Relaxed structures from a DFT study of these cases:
- a Zn vacancy near the interface of amorphous Al2O3 on amorphous InGaZn4O7
- a Zn vacancy with added H near the interface of amorphous Al2O3 on amorphous InGaZn4O7

They can include metastable forms and reference structures, such as a clean host or a free molecule. Learned potentials proposed many of the starting structures, and made any amorphous part.

A periodic cell (Al52Ga11In11O155Zn43, charge -1, net moment 1 μB), relaxed in r2SCAN:
272
Lattice="11 0 0 0 11 0 0 0 25.5228" pbc="T T T"
Al 3.591 1.33 0.039
Zn 3.541 4.387 0.055
Zn 0.529 1.311 0.222
O 5.499 3.89 0.172
O 8.548 7.728 0.157
Al 10.639 4.562 0.355
Zn 2.206 6.953 0.387
Zn 5.045 8.602 0.35
Ga 6.611 0.453 0.498
Zn 10.487 7.891 0.499
O 6.979 9.689 0.563
In 7.489 5.76 0.66
O 3.169 8.821 0.781
Zn 8.607 2.192 1.448
O 2.947 5.58 1.444
O 5.927 7.179 1.387
O 3.946 1.803 1.705
O 10.415 1.482 1.854
O 7.753 3.852 2.049
O 6.835 1.284 2.115
O 10.822 4.428 2.146
O 0.845 7.575 2.146
In 7.725 8.388 2.098
In 5.691 3.138 2.282
Zn 4.429 6.478 2.391
O 8.465 6.463 2.494
Zn 1.319 5.67 2.608
Zn 2.38 8.855 2.644
Zn 10.755 10.814 2.833
O 9.544 9.282 2.931
O 1.686 10.626 2.97
Ga 3.038 0.896 3.063
Zn 0.324 2.714 3.176
O 4.845 4.827 3.307
In 8.938 4.735 3.582
O 6.941 9.525 3.627
Zn 10.545 7.707 3.681
O 3.78 7.861 3.657
Zn 6.279 0.559 3.845
O 2.154 2.383 3.795
O 4.377 10.918 3.864
O 5.462 2.465 4.374
O 1.968 5.427 4.449
Zn 5.3 8.847 4.448
Ga 8.636 9.94 4.579
O 10.197 3.268 4.727
In 3.417 3.788 4.684
O 10.291 0.072 4.805
Zn 5.719 5.704 4.811
O 9.963 6.172 4.88
O 0.888 8.287 5.032
Zn 2.588 7.272 5.141
O 7.537 4.918 5.204
O 7.705 0.423 5.265
Zn 0.921 10.207 5.435
O 6.354 7.318 5.572
Zn 4.279 0.461 5.729
In 0.378 4.792 5.729
O 8.941 8.502 5.683
Zn 9.459 1.558 5.861
Ga 8.139 6.729 5.857
O 4.643 4.63 6.096
O 2.437 0.164 6.232
In 6.456 3.21 6.169
O 5.237 9.776 6.174
O 1.856 3.52 6.611
O 3.354 7.774 6.849
In 10.604 7.863 6.839
Zn 6.766 10.954 6.91
O 5.369 1.467 7
Zn 1.569 1.606 7.095
O 8.152 2.299 7.144
Zn 5.508 8.266 7.286
O 0.694 6.103 7.405
O 0.724 9.462 7.502
Zn 2.774 9.559 7.49
O 10.728 1.405 7.588
O 8.887 6.612 7.566
Zn 4.78 5.177 7.954
O 6.343 4.1 8.164
Zn 2.42 6.803 8.216
O 6.723 9.678 8.342
Zn 9.728 2.769 8.514
Ga 2.063 3.861 8.452
O 5.653 6.828 8.489
Zn 4.314 1.156 8.587
Zn 10.995 10.78 8.695
Zn 7.038 2.434 8.845
Zn 7.45 5.721 8.814
O 2.674 2.152 8.857
Zn 10.297 5.602 8.925
O 3.902 10.282 8.896
O 3.2 5.137 9.096
O 8.845 4.352 9.263
O 0.508 3.957 9.391
O 2.475 7.749 9.854
O 9.644 10.051 9.903
O 5.76 1.364 9.951
O 8.594 1.968 10.078
O 10.603 7.131 10.074
Zn 5.831 10.2 10.05
O 1.297 0.05 10.19
Zn 5.557 7.303 10.356
O 7.455 6.776 10.556
In 8.885 8.197 10.702
In 2.947 9.637 10.685
Ga 8.657 0.338 10.893
In 2.249 1.775 10.949
Ga 1.149 7.292 11.021
Ga 8.495 3.659 11.067
Zn 3.516 5.138 11.182
O 4.857 8.88 11.249
O 6.664 3.903 11.264
Zn 0.53 4.382 11.338
O 7.34 10.154 11.318
Ga 5.492 2.482 11.394
O 3.794 3.223 11.527
Zn 0.07 10.322 11.535
O 3.512 0.341 11.829
O 9.739 4.793 11.753
O 4.951 6.167 11.915
O 1.753 5.813 12.026
O 1.218 8.858 11.997
O 0.846 2.671 12.197
O 9.855 0.549 12.266
Zn 6.687 5.487 12.492
O 9.361 8.723 12.679
O 8.431 2.649 12.877
Zn 4.758 7.825 12.98
O 5.707 1.601 13.094
Ga 10.204 2.174 13.187
Zn 7.702 9.577 13.152
Al 4.176 0.577 13.417
Zn 9.706 5.447 13.563
Zn 0.004 8.607 13.625
O 7.982 6.192 13.697
O 3.009 7.579 13.853
Zn 4.329 3.374 13.96
Al 2.012 6.113 14.004
Ga 7.107 2.518 14.115
Zn 1.634 2.696 14.145
O 6.311 8.323 14.146
O 2.724 4.476 14.216
O 0.236 6.729 14.2
O 3.28 1.735 14.287
O 10.496 3.842 14.334
O 6.149 4.126 14.275
O 4.213 10.024 14.33
O 0.192 1.359 14.477
O 7.159 10.641 14.653
O 1.212 9.684 14.77
Al 2.832 8.971 14.91
Al 7.558 7.29 14.978
Al 5.734 9.769 15.291
Al 0.345 0.041 15.535
O 7.772 1.915 15.763
O 9.006 7.871 15.847
Al 8.1 0.213 15.988
Al 5.878 4.804 16.006
O 4.337 5.745 16.003
O 1.814 6.048 15.974
Al 0.172 6.743 16.03
O 9.695 10.467 15.952
Al 10.726 3.826 16.055
Al 2.964 4.463 16.124
O 1.473 3.297 16.231
O 4.577 3.299 16.151
O 6.826 6.395 16.288
O 5.288 0.187 16.566
O 10.083 5.465 16.583
O 3.151 8.474 16.563
O 6.271 8.909 16.736
O 7.37 4.175 16.945
O 0.922 0.531 17.046
O 0.318 8.235 17.035
Al 9.714 9.002 16.956
Al 4.814 1.824 17.082
O 9.847 2.894 17.203
Al 3.478 6.517 17.397
Al 1.59 2.025 17.492
Al 7.95 2.579 17.505
Al 8.484 5.433 17.489
O 7.704 10.999 17.725
Al 6.385 7.483 17.824
Al 1.903 8.694 17.809
O 3.26 1.57 17.926
O 3.042 4.754 17.918
Al 6.034 10.267 17.991
O 6.149 2.349 18.196
O 4.977 6.595 18.455
O 7.744 6.624 18.601
O 2.383 7.229 18.611
O 9.466 9.438 18.666
O 1.071 2.95 18.903
O 2.192 10.056 18.851
O 9.123 4.58 19.049
O 8.781 1.907 19.054
Al 10.179 3.098 19.064
O 5.973 8.848 19.114
Al 8.909 0.146 19.227
Al 3.289 0.383 19.249
O 5.047 0.156 19.333
Al 2.477 4.19 19.463
Al 5.705 3.095 19.711
O 6.416 4.689 20.048
O 3.902 3.101 20.094
O 1.106 5.298 20.062
Al 8.164 5.617 20.136
Al 5.158 5.931 20.079
Al 9.977 8.495 20.056
O 0.703 8.418 20.158
O 10.646 0.258 20.268
Al 1.993 6.969 20.326
Al 1.151 10.152 20.427
O 9.348 6.967 20.465
O 3.536 5.575 20.634
Al 5.006 8.641 20.577
O 7.729 10.828 20.552
O 2.411 0.435 20.802
Al 6.072 0.347 20.864
O 10.5 3.043 20.92
O 3.277 8.329 20.984
O 5.866 2.072 21.147
O 5.819 7.153 21.196
Al 0.541 4.368 21.422
O 9.476 9.175 21.632
Al 10.709 1.446 21.659
O 5.261 9.988 21.66
Al 4.212 2.625 21.84
O 2.154 3.756 22.049
O 8.341 5.532 22.012
O 1.797 6.629 22.142
Al 9.005 7.284 22.182
Al 8.382 10.485 22.218
O 0.914 10.064 22.377
O 9.205 1.133 22.522
Al 3.247 5.327 22.509
Al 2.31 0.317 22.598
O 3.922 1.146 22.781
O 4.674 4.072 22.812
Al 2.94 8.056 22.755
O 1.027 1.621 22.934
O 6.808 0.315 22.988
O 10.755 4.801 22.969
O 7.608 7.913 23.006
Al 5.943 7.206 23.079
O 4.176 6.814 23.165
Al 8.917 4.574 23.34
O 10.408 7.483 23.272
O 7.516 3.364 23.397
Al 10.587 9.295 23.392
Al 5.036 10.549 23.384
O 3.226 9.828 23.487
Al 7.869 1.647 23.556
Al 0.784 6.347 23.672
Al 1.61 3.257 23.785
O 8.937 9.939 23.887
Al 6.002 4.199 23.992
O 2.242 5.08 24.096
O 5.722 8.854 24.075
O 6.503 5.859 24.191
O 1.905 7.847 24.234
Al 7.686 8.862 24.551
O 2.993 2.733 24.776
Al 2.086 9.551 25.015
O 5.016 0.39 25.074
O 0.363 3.142 25.122
O 9.039 4.721 25.118
O 0.263 9.514 25.108
O 7.987 1.438 25.276
O 0.307 6.135 25.448
O 2.144 0.311 25.461

A periodic cell (Al52Ga11In11O155Zn43), relaxed in r2SCAN:
272
Lattice="11 0 0 0 11 0 0 0 25.5228" pbc="T T T"
O 2.155 0.305 0.013
Al 3.598 1.332 0.064
Zn 3.553 4.38 0.059
Zn 0.535 1.32 0.201
O 5.503 3.882 0.181
O 8.561 7.746 0.17
Al 10.65 4.574 0.358
Zn 2.249 6.93 0.352
Zn 5.059 8.614 0.36
Ga 6.624 0.467 0.502
Zn 10.507 7.899 0.485
O 6.989 9.702 0.577
In 7.509 5.786 0.664
O 3.178 8.816 0.79
Zn 8.62 2.214 1.442
O 5.943 7.198 1.41
O 2.966 5.581 1.452
O 3.958 1.808 1.73
O 10.43 1.495 1.852
O 6.856 1.295 2.124
O 7.763 3.87 2.055
In 7.742 8.412 2.109
O 10.833 4.442 2.152
O 0.849 7.586 2.152
In 5.707 3.143 2.285
Zn 4.448 6.473 2.395
O 8.48 6.488 2.51
Zn 1.333 5.687 2.601
Zn 2.385 8.845 2.634
Zn 10.747 10.832 2.813
O 9.558 9.294 2.958
Ga 3.046 0.899 3.08
O 1.687 10.609 3.083
Zn 0.327 2.729 3.178
O 4.855 4.823 3.331
In 8.948 4.753 3.585
Zn 10.561 7.706 3.675
O 3.794 7.859 3.663
O 6.965 9.556 3.654
O 2.158 2.386 3.808
Zn 6.319 0.563 3.855
O 4.4 10.926 3.87
O 5.498 2.444 4.386
Zn 5.305 8.859 4.43
O 1.978 5.447 4.455
Ga 8.667 9.954 4.605
O 10.202 3.284 4.732
In 3.408 3.807 4.684
O 10.306 0.096 4.809
Zn 5.724 5.718 4.831
O 9.97 6.196 4.892
O 0.917 8.301 5.034
O 7.543 4.939 5.21
Zn 2.614 7.285 5.152
O 7.724 0.417 5.343
Zn 1.016 10.245 5.29
O 6.357 7.331 5.602
Zn 4.322 0.491 5.729
In 0.381 4.811 5.727
O 8.945 8.521 5.718
Zn 9.472 1.552 5.891
Ga 8.152 6.744 5.872
In 6.481 3.21 6.147
O 4.662 4.601 6.108
O 2.468 0.192 6.212
O 5.197 9.762 6.158
O 1.853 3.531 6.606
In 10.635 7.903 6.823
O 3.398 7.783 6.878
Zn 6.758 10.847 6.947
O 5.427 1.45 7.032
Zn 1.561 1.61 7.068
O 8.202 2.393 7.146
Zn 5.486 8.276 7.307
O 0.715 6.136 7.396
O 0.767 9.469 7.524
Zn 2.771 9.587 7.479
O 10.727 1.421 7.592
O 8.902 6.607 7.577
Zn 4.775 5.133 7.965
O 6.37 4.096 8.172
Zn 2.424 6.812 8.231
Ga 2.057 3.856 8.447
O 6.686 9.565 8.363
Zn 9.769 2.812 8.546
O 5.663 6.791 8.475
Zn 4.314 1.159 8.595
Zn 0.012 10.789 8.686
O 2.665 2.147 8.846
Zn 7.049 2.388 8.809
Zn 7.445 5.716 8.812
Zn 10.297 5.645 8.893
O 3.895 10.286 8.903
O 3.197 5.13 9.092
O 8.844 4.397 9.3
O 0.483 3.974 9.363
O 5.774 1.368 9.944
O 2.499 7.73 9.881
O 9.645 10.075 9.886
Zn 5.838 10.153 10.019
O 8.597 1.989 10.07
O 10.602 7.142 10.078
O 1.295 0.054 10.195
Zn 5.558 7.282 10.358
O 7.458 6.792 10.511
In 8.872 8.222 10.653
In 2.942 9.634 10.69
Ga 8.649 0.351 10.873
In 2.252 1.771 10.951
Ga 1.145 7.295 11.028
Ga 8.462 3.663 11.086
Zn 3.504 5.135 11.2
O 4.866 8.866 11.239
O 6.639 3.913 11.278
Zn 0.517 4.381 11.323
O 7.333 10.159 11.299
Ga 5.48 2.476 11.391
O 3.784 3.22 11.495
Zn 0.058 10.328 11.528
O 3.529 0.336 11.819
O 9.727 4.789 11.76
O 4.95 6.171 11.914
O 1.74 5.804 12.019
O 1.21 8.867 11.992
O 0.83 2.671 12.176
O 9.831 0.545 12.261
Zn 6.635 5.433 12.581
O 9.343 8.727 12.652
O 8.423 2.658 12.876
Zn 4.757 7.83 12.993
O 5.695 1.611 13.099
Zn 7.693 9.588 13.141
Ga 10.198 2.17 13.174
Al 4.171 0.57 13.418
Zn 9.704 5.443 13.571
Zn 10.984 8.617 13.616
O 7.985 6.195 13.695
O 3 7.576 13.841
Zn 4.329 3.35 14.009
Al 1.998 6.11 14.003
Ga 7.103 2.51 14.121
Zn 1.625 2.707 14.138
O 6.319 8.329 14.141
O 2.729 4.474 14.202
O 0.214 6.738 14.174
O 3.26 1.723 14.277
O 10.503 3.844 14.323
O 6.154 4.135 14.279
O 4.214 10.016 14.328
O 0.189 1.356 14.459
O 7.158 10.653 14.644
O 1.205 9.68 14.761
Al 2.826 8.964 14.909
Al 7.567 7.301 14.982
Al 5.737 9.776 15.296
Al 0.343 0.043 15.528
O 7.772 1.921 15.762
O 9.036 7.867 15.832
O 1.779 6.038 15.939
O 9.693 10.468 15.945
Al 8.1 0.217 15.987
Al 5.878 4.816 16.02
O 4.329 5.751 16
Al 0.143 6.759 16.011
O 4.581 3.3 16.146
Al 10.729 3.834 16.054
Al 2.945 4.483 16.119
O 1.473 3.298 16.222
O 6.819 6.406 16.28
O 5.292 0.189 16.565
O 10.075 5.466 16.57
O 3.152 8.463 16.559
O 6.303 8.919 16.733
O 0.921 0.539 17.034
O 7.371 4.182 16.95
O 0.322 8.238 17.034
Al 9.72 9.008 16.959
Al 4.819 1.828 17.089
O 9.846 2.901 17.2
Al 3.503 6.523 17.414
Al 1.595 2.029 17.488
Al 7.952 2.581 17.51
Al 8.498 5.424 17.504
O 7.71 0.016 17.726
Al 6.399 7.489 17.828
Al 1.905 8.69 17.812
O 3.263 1.575 17.924
O 3.036 4.765 17.911
Al 6.044 10.274 17.995
O 6.152 2.358 18.198
O 4.999 6.586 18.456
O 7.761 6.63 18.595
O 2.399 7.233 18.617
O 9.466 9.444 18.666
O 2.195 10.062 18.842
O 1.076 2.958 18.896
O 8.787 1.916 19.059
Al 10.188 3.101 19.069
O 9.136 4.586 19.057
O 5.968 8.851 19.11
Al 8.916 0.155 19.233
Al 3.294 0.385 19.245
O 5.054 0.163 19.333
Al 2.481 4.196 19.459
Al 5.714 3.106 19.715
O 3.909 3.116 20.093
O 6.43 4.698 20.055
O 1.118 5.301 20.067
Al 8.173 5.623 20.143
Al 5.172 5.94 20.092
Al 9.98 8.502 20.058
O 0.708 8.421 20.151
O 10.65 0.262 20.267
Al 2.002 6.974 20.331
Al 1.157 10.156 20.422
O 9.35 6.976 20.472
O 3.547 5.588 20.64
Al 5.011 8.652 20.584
O 7.731 10.834 20.554
O 2.415 0.443 20.796
Al 6.075 0.359 20.868
O 10.517 3.045 20.923
O 3.281 8.343 20.988
O 5.87 2.083 21.15
O 5.827 7.167 21.204
Al 0.553 4.372 21.427
O 9.481 9.183 21.636
Al 10.718 1.447 21.663
O 5.265 9.999 21.666
Al 4.215 2.638 21.842
O 8.348 5.54 22.021
O 2.167 3.76 22.06
O 1.804 6.636 22.147
Al 9.01 7.293 22.189
Al 8.386 10.495 22.221
O 0.925 10.067 22.37
O 9.212 1.141 22.524
Al 3.258 5.338 22.515
Al 2.321 0.321 22.588
O 3.928 1.156 22.78
O 4.682 4.082 22.822
Al 2.943 8.071 22.758
O 1.036 1.619 22.947
O 6.814 0.327 22.995
O 10.766 4.81 22.973
O 7.615 7.918 23.02
Al 5.948 7.217 23.091
O 4.181 6.83 23.173
Al 8.928 4.581 23.345
O 10.413 7.493 23.28
O 7.526 3.375 23.407
Al 10.594 9.306 23.388
Al 5.044 10.566 23.39
O 3.228 9.846 23.501
Al 7.878 1.657 23.559
Al 0.787 6.355 23.67
Al 1.62 3.261 23.791
O 8.943 9.95 23.89
Al 6.011 4.206 24.002
O 2.257 5.088 24.107
O 5.731 8.869 24.085
O 6.5 5.87 24.213
O 1.909 7.86 24.236
Al 7.695 8.876 24.558
O 2.99 2.726 24.793
Al 2.094 9.559 25.027
O 5.024 0.403 25.086
O 0.364 3.152 25.121
O 9.049 4.738 25.125
O 0.271 9.532 25.107
O 8 1.449 25.281
O 0.325 6.143 25.452

A periodic cell (Al52Ga11In11O155Zn43, charge -2), relaxed in r2SCAN:
272
Lattice="11 0 0 0 11 0 0 0 25.5228" pbc="T T T"
Zn 3.519 4.389 0.059
O 5.486 3.9 0.165
O 8.533 7.72 0.169
Zn 0.522 1.292 0.26
Al 10.622 4.552 0.352
Zn 2.169 6.976 0.416
Zn 5.027 8.601 0.351
Ga 6.592 0.443 0.499
Zn 10.467 7.892 0.532
O 6.962 9.679 0.567
In 7.467 5.748 0.664
O 3.153 8.826 0.772
O 2.913 5.576 1.438
O 5.905 7.17 1.37
Zn 8.592 2.162 1.457
O 3.924 1.827 1.657
O 10.394 1.465 1.869
O 7.736 3.832 2.03
O 6.812 1.276 2.111
O 10.789 4.412 2.143
O 0.816 7.575 2.149
In 7.692 8.378 2.12
In 5.669 3.129 2.279
Zn 4.401 6.479 2.378
O 8.425 6.446 2.502
Zn 1.28 5.666 2.607
Zn 2.366 8.874 2.659
O 1.686 10.663 2.779
O 9.509 9.299 2.926
Zn 10.772 10.807 2.912
Ga 3.032 0.906 3.023
Zn 0.318 2.696 3.176
O 4.844 4.836 3.284
In 8.93 4.697 3.559
O 3.739 7.842 3.64
Zn 10.508 7.731 3.708
O 6.897 9.498 3.65
Zn 6.261 0.518 3.832
O 2.145 2.379 3.772
O 4.356 10.919 3.805
O 5.401 2.474 4.362
O 1.927 5.375 4.428
Zn 5.25 8.809 4.504
Ga 8.614 9.933 4.59
O 10.185 3.231 4.734
In 3.417 3.774 4.671
Zn 5.721 5.721 4.785
O 10.325 0.031 4.859
O 9.949 6.119 4.864
O 0.853 8.275 5.026
Zn 2.524 7.225 5.109
O 7.719 0.453 5.202
O 7.527 4.856 5.18
O 6.429 7.305 5.542
O 8.949 8.456 5.625
Zn 4.34 0.471 5.678
In 0.369 4.749 5.744
Zn 0.908 10.153 5.652
Ga 8.177 6.658 5.802
Zn 9.49 1.562 5.865
O 4.626 4.672 6.065
In 6.4 3.238 6.187
O 5.082 9.696 6.2
O 2.497 0.114 6.28
O 1.867 3.493 6.62
O 3.237 7.595 6.818
In 10.56 7.837 6.867
O 5.345 1.511 6.961
Zn 7.011 0.288 7.065
Zn 1.644 1.56 7.146
O 8.07 2.173 7.181
Zn 6.13 8.475 7.318
Zn 3.382 9.461 7.289
O 0.616 6.04 7.435
O 0.63 9.419 7.525
O 10.764 1.414 7.592
O 8.851 6.601 7.551
Zn 4.777 5.428 7.842
O 6.312 4.205 8.131
Zn 2.29 6.861 8.255
O 7.021 9.899 8.346
Ga 2.106 3.886 8.444
O 5.757 6.964 8.46
Zn 4.38 1.201 8.588
Zn 9.832 2.734 8.606
Zn 0.028 10.756 8.706
Zn 7.45 5.754 8.808
O 2.732 2.187 8.881
Zn 7.099 2.628 8.918
O 4.043 10.314 8.92
Zn 10.294 5.581 8.972
O 3.226 5.183 9.069
O 8.846 4.315 9.255
O 0.555 3.934 9.427
O 5.82 1.464 9.937
O 2.513 7.749 9.908
O 9.736 10.067 10
Zn 5.934 10.231 9.956
O 8.673 1.974 10.129
O 10.621 7.132 10.093
O 1.351 0.087 10.183
Zn 5.553 7.383 10.309
O 7.478 6.793 10.595
In 2.999 9.675 10.637
In 8.91 8.236 10.718
Ga 8.691 0.339 10.932
In 2.291 1.816 10.955
Ga 8.546 3.647 11.116
Zn 3.546 5.195 11.11
Ga 1.162 7.326 11.057
O 6.717 3.933 11.252
O 4.894 8.931 11.258
O 7.364 10.169 11.341
Ga 5.53 2.521 11.402
Zn 0.578 4.393 11.371
O 3.836 3.282 11.587
Zn 0.143 10.388 11.553
O 9.776 4.822 11.749
O 3.533 0.373 11.828
O 4.974 6.208 11.866
O 1.776 5.834 12.045
O 1.233 8.89 12.024
O 0.871 2.671 12.222
O 9.879 0.543 12.332
Zn 6.795 5.646 12.309
O 9.336 8.674 12.73
O 8.459 2.671 12.904
Zn 4.755 7.847 12.951
O 5.753 1.601 13.076
Ga 10.229 2.181 13.22
Zn 7.692 9.575 13.163
Al 4.215 0.6 13.408
Zn 9.725 5.47 13.568
Zn 10.998 8.629 13.627
O 7.984 6.175 13.704
Zn 4.328 3.443 13.86
O 3.025 7.592 13.865
Al 2.028 6.128 14.013
Ga 7.11 2.541 14.124
Zn 1.669 2.692 14.165
O 2.72 4.489 14.24
O 0.255 6.743 14.221
O 6.299 8.315 14.154
O 3.336 1.774 14.278
O 10.511 3.864 14.341
O 6.135 4.114 14.299
O 4.215 10.046 14.327
O 0.213 1.389 14.526
O 7.151 10.633 14.669
O 1.211 9.701 14.778
Al 2.834 8.994 14.904
Al 7.551 7.281 14.973
Al 5.725 9.763 15.294
Al 0.344 0.047 15.556
O 7.781 1.913 15.769
O 8.977 7.88 15.865
Al 8.094 0.211 15.994
Al 5.87 4.791 16.006
O 4.343 5.751 16.016
O 1.836 6.066 16.004
Al 0.192 6.745 16.046
O 9.693 10.474 15.961
Al 10.736 3.834 16.06
Al 2.989 4.448 16.137
O 1.481 3.301 16.249
O 4.568 3.309 16.188
O 6.836 6.385 16.298
O 5.282 0.189 16.576
O 10.086 5.476 16.59
O 3.145 8.504 16.562
O 6.239 8.902 16.743
O 7.367 4.17 16.948
O 0.312 8.246 17.039
Al 9.705 9.004 16.959
O 0.917 0.529 17.072
Al 4.809 1.825 17.089
O 9.854 2.901 17.205
Al 3.455 6.515 17.394
Al 1.588 2.027 17.508
Al 7.952 2.582 17.505
Al 8.466 5.448 17.475
O 7.698 10.982 17.73
Al 6.371 7.48 17.826
Al 1.9 8.71 17.806
O 3.256 1.565 17.939
O 3.038 4.756 17.935
Al 6.023 10.263 17.995
O 6.153 2.339 18.204
O 4.958 6.605 18.462
O 7.73 6.625 18.609
O 2.368 7.241 18.61
O 9.466 9.437 18.672
O 1.067 2.951 18.919
O 2.186 10.057 18.868
O 8.784 1.901 19.046
O 9.111 4.581 19.041
Al 10.174 3.104 19.062
O 5.976 8.848 19.123
Al 8.902 0.142 19.227
O 5.04 0.151 19.344
Al 3.283 0.383 19.265
Al 2.473 4.195 19.479
Al 5.699 3.088 19.713
O 6.405 4.684 20.046
O 3.896 3.091 20.101
O 1.09 5.305 20.059
Al 8.156 5.615 20.131
Al 5.146 5.926 20.077
Al 9.971 8.494 20.061
O 0.695 8.421 20.175
O 10.639 0.258 20.276
Al 1.98 6.974 20.324
Al 1.144 10.154 20.443
O 9.345 6.964 20.465
O 3.524 5.568 20.631
Al 5 8.633 20.575
O 7.726 10.828 20.554
O 2.406 0.43 20.821
Al 6.069 0.34 20.873
O 10.478 3.05 20.918
O 3.272 8.319 20.982
O 5.861 2.066 21.152
O 5.811 7.144 21.196
Al 0.523 4.374 21.418
O 9.464 9.17 21.634
Al 10.694 1.453 21.658
O 5.258 9.976 21.659
Al 4.207 2.616 21.844
O 2.137 3.762 22.037
O 8.333 5.528 22.006
O 1.786 6.628 22.139
Al 8.997 7.281 22.181
Al 8.376 10.481 22.222
O 0.9 10.066 22.395
O 9.194 1.131 22.525
Al 3.231 5.321 22.507
Al 2.292 0.319 22.623
O 3.915 1.139 22.788
O 4.663 4.07 22.804
Al 2.932 8.046 22.755
O 1.011 1.635 22.918
O 6.798 0.309 22.98
O 10.741 4.792 22.972
O 7.601 7.908 23.008
Al 5.935 7.2 23.078
O 4.168 6.803 23.163
Al 8.9 4.571 23.339
O 10.399 7.476 23.271
O 7.5 3.359 23.392
Al 10.577 9.287 23.407
Al 5.026 10.53 23.382
O 3.225 9.807 23.474
Al 7.854 1.643 23.556
Al 0.777 6.345 23.68
Al 1.587 3.26 23.779
O 8.925 9.932 23.892
Al 5.987 4.198 23.988
O 2.219 5.08 24.088
O 5.714 8.844 24.074
O 6.501 5.853 24.18
O 1.894 7.839 24.233
Al 7.677 8.851 24.561
O 2.993 2.75 24.741
Al 2.073 9.547 25.005
O 5.005 0.378 25.064
O 0.358 3.13 25.134
O 9.023 4.715 25.114
O 0.252 9.501 25.117
O 7.966 1.429 25.274
O 2.13 0.328 25.353
Al 3.582 1.339 25.518
O 0.286 6.128 25.451
